Relaxed structures from a DFT study of the gas-phase protolysis Co(tmeda)Cl2 + HCOOH → Co(tmeda)(HCOO)Cl + HCl; tmeda: tetramethylethylenediamine

They can include metastable forms and fragments. Learned potentials proposed many of the starting structures.

A free molecule (7 C, 1 Cl, 1 Co, 17 H, 2 N and 2 O atoms, quartet), relaxed in ωB97X-D3(BJ):
30
pbc="F F F"
Co -0.671 0.858 0.857
C -2.438 -0.091 -1.358
H -2.257 0.92 -1.744
H -3.292 -0.037 -0.669
H -2.683 -0.78 -2.186
N -1.252 -0.561 -0.62
C -1.533 -1.88 -0.025
H -2.355 -1.78 0.697
H -0.656 -2.246 0.519
H -1.827 -2.602 -0.81
C -0.071 -0.621 -1.511
H -0.071 -1.562 -2.091
H -0.155 0.203 -2.233
C 1.229 -0.496 -0.725
H 2.092 -0.576 -1.412
H 1.302 -1.306 0.014
N 1.278 0.78 0.025
C 1.5 1.929 -0.871
H 1.5 2.851 -0.277
H 2.465 1.825 -1.4
H 0.685 2.022 -1.598
C 2.349 0.742 1.037
H 2.181 -0.107 1.71
H 2.324 1.674 1.619
H 3.339 0.651 0.554
Cl -1.547 2.812 0.252
O -0.991 0.373 2.715
C -0.346 -0.677 3.068
H -0.495 -0.981 4.129
O 0.396 -1.337 2.333

The reactants' complex (7 C, 2 Cl, 1 Co, 18 H, 2 N and 2 O atoms, quartet), relaxed in ωB97X-D3(BJ):
32
pbc="F F F"
Co -0.923 -0.375 0.116
C 1.406 -0.192 2.014
H 0.692 -0.274 2.842
H 1.625 -1.205 1.647
H 2.338 0.282 2.373
N 0.794 0.6 0.934
C 0.372 1.917 1.449
H 1.237 2.459 1.874
H -0.396 1.769 2.218
H -0.077 2.509 0.642
C 1.737 0.761 -0.196
H 2.409 1.62 -0.019
H 2.371 -0.135 -0.241
C 0.996 0.939 -1.514
H 1.722 1.09 -2.336
H 0.355 1.832 -1.467
N 0.118 -0.213 -1.789
C 0.891 -1.422 -2.114
H 1.538 -1.247 -2.994
H 0.195 -2.243 -2.326
H 1.507 -1.738 -1.264
C -0.797 0.089 -2.9
H -1.487 -0.755 -3.035
H -0.234 0.252 -3.839
H -1.392 0.977 -2.654
Cl -1.015 -2.654 0.281
Cl -2.57 1.108 -0.245
O -1.658 -0.285 2.391
C -2.68 -0.832 2.761
H -3.287 -0.441 3.6
O -3.199 -1.924 2.252
H -2.588 -2.268 1.541
